Relaxed crystal structures

Cr3O5 (C2/m), relaxed in r2SCAN+U:
{"group": "C2/m", "cell": {"a": 9.763, "b": 2.916, "c": 7.224, "beta": 123.57}, "sites": [["Cr", "2a", 0, 0, 0], ["Cr", "4i", 0.5893, 0, 0.4051], ["O", "4i", 0.5742, 0, 0.9014], ["O", "4i", 0.1804, 0, 0.3226], ["O", "2c", 0, 0, 0.5]]}

CrO (P4/mbm), relaxed in r2SCAN+U:
{"group": "P4/mbm", "cell": {"a": 5.421, "c": 3.026}, "sites": [["Cr", "2a", 0, 0, 0], ["Cr", "2c", 0, 0.5, 0.5], ["O", "4g", 0.1756, 0.6756, 0]]}

Cr3O4 (P-1), relaxed in r2SCAN+U:
{"group": "P-1", "cell": {"a": 2.977, "b": 4.997, "c": 5.535, "alpha": 78.57, "beta": 70.21, "gamma": 86.85}, "sites": [["Cr", "1a", 0, 0, 0], ["Cr", "1e", 0.5, 0.5, 0], ["Cr", "1b", 0, 0, 0.5], ["O", "2i", 0.3783, 0.8028, 0.2081], ["O", "2i", 0.8964, 0.289, 0.2052]]}

Cr2O3 (C2/c), relaxed in r2SCAN+U:
{"group": "C2/c", "cell": {"a": 5.071, "b": 8.448, "c": 5.023, "beta": 109.99}, "sites": [["Cr", "4e", 0, 0.4133, 0.25], ["Cr", "4e", 0, 0.7641, 0.25], ["O", "4d", 0.25, 0.75, 0], ["O", "8f", 0.2868, 0.0932, 0.0074]]}
